Relaxed structures: C2/c SrSiO3(10-1) on R-3m Bi2Te2Se(0001)

1 cell of SrSiO3(10-1) on 6 of Bi2Te2Se(0001), with [010] along [10-10]; the film is strained by +4.8% and −1.3% in the plane and −1.1% along its normal. The learned potential PET-MAD placed the film on the substrate, for up to three pairs of terminations. DFT then relaxed up to 6 Å on each side of the interface, with the rest of the substrate held and the rest of the film rigid, and the same atoms of each slab alone.

The interface (36 Bi, 72 O, 18 Se, 24 Si, 24 Sr and 36 Te atoms), relaxed in r2SCAN+rVV10:
210
Lattice="0 7.4588 0 -12.9189 0 0 0 0 64" pbc="T T F"
Te -12.911 0.005 7.645
Te -8.604 0.005 7.645
Te -4.298 0.005 7.645
Te -10.757 3.734 7.645
Te -6.451 3.734 7.645
Te -2.145 3.734 7.645
Bi -10.759 1.248 9.4
Bi -6.453 1.248 9.4
Bi -2.147 1.248 9.4
Bi -12.913 4.977 9.4
Bi -8.606 4.977 9.4
Bi -4.3 4.977 9.4
Se -12.914 2.49 11.251
Se -8.608 2.49 11.251
Se -4.302 2.49 11.251
Se -10.761 6.219 11.251
Se -6.455 6.219 11.251
Se -2.148 6.219 11.251
Bi -8.613 0 13.088
Bi -4.306 0 13.088
Bi 0 0 13.088
Bi -10.766 3.729 13.088
Bi -6.46 3.729 13.088
Bi -2.153 3.729 13.088
Te -10.766 1.243 14.846
Te -6.46 1.243 14.846
Te -2.153 1.243 14.846
Te -8.613 4.973 14.846
Te -4.306 4.973 14.846
Te 0 4.973 14.846
Te -8.613 2.486 17.951
Te -4.306 2.486 17.951
Te 0 2.486 17.951
Te -10.766 6.216 17.951
Te -6.46 6.216 17.951
Te -2.153 6.216 17.951
Bi -8.613 0 19.709
Bi -4.306 0 19.709
Bi 0 0 19.709
Bi -10.766 3.729 19.709
Bi -6.46 3.729 19.709
Bi -2.153 3.729 19.709
Se -10.766 1.243 21.556
Se -6.46 1.243 21.556
Se -2.153 1.243 21.556
Se -8.613 4.973 21.556
Se -4.306 4.973 21.556
Se 0 4.973 21.556
Bi -8.613 2.486 23.402
Bi -4.306 2.486 23.402
Bi 0 2.486 23.402
Bi -10.766 6.216 23.402
Bi -6.46 6.216 23.402
Bi -2.153 6.216 23.402
Te -8.613 0 25.161
Te -4.306 0 25.161
Te 0 0 25.161
Te -10.766 3.729 25.161
Te -6.46 3.729 25.161
Te -2.153 3.729 25.161
Te -10.766 1.243 28.265
Te -6.46 1.243 28.265
Te -2.153 1.243 28.265
Te -8.613 4.973 28.265
Te -4.306 4.973 28.265
Te 0 4.973 28.265
Bi -8.613 2.486 30.024
Bi -4.306 2.486 30.024
Bi 0 2.486 30.024
Bi -10.766 6.216 30.024
Bi -6.46 6.216 30.024
Bi -2.153 6.216 30.024
Se -6.494 3.685 31.83
Se -0.02 7.434 31.846
Se -8.603 0.03 31.881
Se -4.324 0.003 31.887
Se -10.793 3.73 31.883
Se -2.126 3.73 31.877
Bi -10.793 1.268 33.681
Bi -2.153 1.256 33.719
Bi -8.632 4.967 33.669
Bi -4.314 5.015 33.667
Bi -0.023 4.975 33.745
Bi -6.479 1.234 33.785
Te -8.689 2.502 35.416
Te -2.235 6.198 35.432
Te -4.258 2.516 35.468
Te -0.023 2.494 35.474
Te -10.725 6.188 35.467
Te -6.469 6.166 35.456
O -6.683 1.56 37.409
O -0.233 7.189 37.386
Sr -4.738 0.396 38.367
Sr -11.195 0.89 38.364
Si -7.469 2.154 38.638
Si -1.008 6.592 38.623
O -7.377 3.82 38.794
O -0.912 4.926 38.781
O -8.998 1.8 38.988
O -11.842 3.066 39.019
O -5.385 5.68 39.021
O -2.536 6.942 38.986
Si -0.085 3.863 39.751
Si -6.545 4.883 39.758
Sr -9.749 4.237 39.852
Sr -3.288 4.508 39.851
O -0.139 7.199 39.943
O -6.608 1.548 39.963
O -4.088 1.891 40.487
O -10.546 6.848 40.486
O -1.196 3.088 40.611
O -7.652 5.656 40.624
O -5.716 3.898 40.843
O -12.184 4.849 40.841
Si -5.555 2.25 41.035
Si -12.017 6.497 41.028
Sr -8.475 0.458 41.287
Sr -2.009 0.828 41.281
O -9.27 3.129 41.914
O -2.802 5.598 41.926
O -6.116 1.908 42.48
O -12.584 6.853 42.469
Sr -0.648 4.277 43.008
Sr -7.098 4.47 43.005
Si -9.986 2.785 43.293
Si -3.526 5.966 43.295
O -3.399 0.169 43.484
O -9.871 1.121 43.494
O -1.501 1.964 43.622
O -7.961 6.771 43.635
O -11.473 3.21 43.675
O -5.027 5.593 43.665
Si -9.047 0.079 44.516
Sr -12.275 0.644 44.514
Sr -5.817 0.645 44.512
Si -2.584 1.211 44.51
O -9.033 3.445 44.501
O -2.601 5.301 44.523
O -0.16 5.538 45.348
O -3.667 1.979 45.392
O -6.603 3.152 45.353
O -10.13 6.781 45.401
O -1.758 0.169 45.531
O -8.235 1.121 45.543
Si -8.104 2.783 45.729
Si -1.646 5.963 45.731
Sr -4.534 4.276 46.014
Sr -10.978 4.475 46.006
O -11.867 1.853 46.629
O -5.425 6.855 46.608
O -8.831 3.175 47.092
O -2.359 5.625 47.114
Sr -9.729 0.539 47.715
Sr -3.254 0.742 47.709
Si -12.598 2.237 47.992
Si -6.14 6.514 47.989
O -12.472 3.898 48.181
O -6.025 4.851 48.191
O -4.115 3.042 48.331
O -10.573 5.693 48.319
O -1.181 1.864 48.362
O -7.626 6.939 48.372
O -11.673 1.572 49.22
Si -5.2 3.808 49.212
Sr -8.429 4.374 49.21
Sr -1.97 4.374 49.209
Si -11.657 4.94 49.207
O -5.186 7.174 49.198
O -9.232 1.808 50.045
O -2.756 6.882 50.049
O -6.283 3.051 50.098
O -12.74 5.708 50.089
O -10.83 3.898 50.227
O -4.389 4.851 50.24
Si -10.719 2.233 50.428
Si -4.258 6.513 50.426
Sr -0.688 0.547 50.71
Sr -7.131 0.745 50.703
O -1.629 3.132 51.267
O -8.089 5.624 51.262
O -11.432 1.903 51.808
O -4.976 6.874 51.794
Sr -5.764 4.187 52.454
Sr -12.222 4.562 52.452
Si -2.19 2.782 52.71
Si -8.648 5.976 52.706
O -8.505 0.168 52.89
O -2.049 1.129 52.892
O -6.576 1.93 53.111
O -0.12 6.827 53.105
O -3.658 3.155 53.241
O -10.117 5.602 53.238
Sr -4.483 0.483 53.849
Sr -10.942 0.809 53.846
O -1.134 3.466 53.793
O -7.593 5.289 53.788
Si -1.216 0.147 53.979
Si -7.674 1.148 53.98
O -8.834 1.942 54.718
O -2.373 6.808 54.715
O -6.829 0.102 54.945
O -0.368 1.191 54.946
O -11.693 3.224 54.854
O -5.233 5.529 54.854
Si -0.313 2.857 55.167
Si -6.773 5.895 55.163
Sr -9.442 4.126 55.328
Sr -2.981 4.626 55.334
O -1.157 3.421 56.36
O -7.619 5.327 56.353

The strained slab of C2/c SrSiO3(10-1) alone (72 O, 24 Si and 24 Sr atoms), relaxed in r2SCAN+rVV10:
120
Lattice="0 7.4588 0 -12.9189 0 0 0 0 32" pbc="T T F"
O -6.619 1.609 6.508
O -0.161 7.137 6.511
Sr -4.779 0.405 7.518
Sr -11.239 0.879 7.522
Si -7.465 2.166 7.705
Si -1.005 6.577 7.708
O -7.404 3.832 7.925
O -0.944 4.911 7.926
O -9.005 1.801 8.019
O -2.545 6.941 8.024
O -11.863 3.062 8.154
O -5.405 5.682 8.154
Si -0.103 3.862 8.892
Si -6.563 4.88 8.891
Sr -9.759 4.215 9.003
Sr -3.298 4.529 9.005
O -6.646 1.558 9.076
O -0.185 7.184 9.08
O -4.117 1.872 9.611
O -10.576 6.868 9.615
O -1.207 3.087 9.763
O -7.665 5.653 9.766
O -5.73 3.893 9.972
O -12.191 4.849 9.975
Si -5.586 2.241 10.153
Si -12.045 6.5 10.158
Sr -8.482 0.46 10.414
Sr -2.022 0.827 10.412
O -9.272 3.118 11.05
O -2.804 5.607 11.063
O -6.142 1.892 11.6
O -12.6 6.852 11.604
Sr -0.648 4.276 12.149
Sr -7.1 4.47 12.143
Si -9.988 2.784 12.432
Si -3.527 5.965 12.435
O -3.401 0.168 12.623
O -9.873 1.12 12.634
O -1.502 1.963 12.762
O -11.474 3.209 12.815
O -5.029 5.592 12.805
O -7.963 6.77 12.774
O -9.034 3.444 13.641
Si -9.048 0.078 13.655
Sr -12.277 0.643 13.653
Sr -5.818 0.644 13.652
Si -2.585 1.21 13.65
O -2.602 5.301 13.663
O -3.669 1.978 14.532
O -6.604 3.151 14.492
O -0.161 5.537 14.488
O -10.131 6.78 14.541
O -1.759 0.168 14.67
O -8.236 1.121 14.682
Si -8.105 2.782 14.869
Si -1.647 5.962 14.871
Sr -10.979 4.474 15.145
Sr -4.535 4.275 15.153
O -5.426 6.854 15.748
O -11.868 1.852 15.768
O -8.832 3.174 16.231
O -2.36 5.624 16.254
Sr -3.255 0.741 16.848
Sr -9.73 0.538 16.854
Si -12.6 2.236 17.131
Si -6.141 6.513 17.129
O -12.473 3.897 17.32
O -6.026 4.85 17.33
O -1.182 1.863 17.502
O -4.116 3.041 17.471
O -10.574 5.692 17.459
O -7.628 6.938 17.512
Sr -8.43 4.373 18.35
Sr -1.971 4.373 18.349
Si -11.658 4.939 18.347
O -5.187 7.173 18.338
O -11.674 1.571 18.36
Si -5.202 3.807 18.352
O -9.233 1.807 19.184
O -6.285 3.05 19.238
O -12.741 5.707 19.228
O -2.757 6.881 19.189
O -10.831 3.897 19.367
O -4.39 4.85 19.379
Si -10.72 2.232 19.568
Si -4.259 6.512 19.565
Sr -0.689 0.546 19.85
Sr -7.133 0.745 19.842
O -1.63 3.131 20.407
O -8.091 5.623 20.402
O -11.433 1.902 20.947
O -4.977 6.873 20.934
Sr -5.766 4.186 21.593
Sr -12.223 4.561 21.591
Si -2.191 2.781 21.85
Si -8.649 5.975 21.846
O -8.506 0.167 22.029
O -2.05 1.128 22.032
O -0.121 6.826 22.244
O -6.577 1.929 22.25
O -3.659 3.154 22.381
O -10.118 5.601 22.377
O -1.135 3.465 22.933
O -7.595 5.288 22.928
Sr -4.484 0.482 22.989
Sr -10.943 0.808 22.986
Si -1.217 0.146 23.119
Si -7.676 1.147 23.12
O -8.835 1.94 23.858
O -2.375 6.807 23.855
O -11.695 3.223 23.993
O -5.234 5.528 23.994
O -6.83 0.101 24.084
O -0.37 1.19 24.085
Si -0.314 2.856 24.306
Si -6.774 5.894 24.303
Sr -9.443 4.125 24.468
Sr -2.982 4.625 24.474
O -1.159 3.42 25.499
O -7.62 5.326 25.493
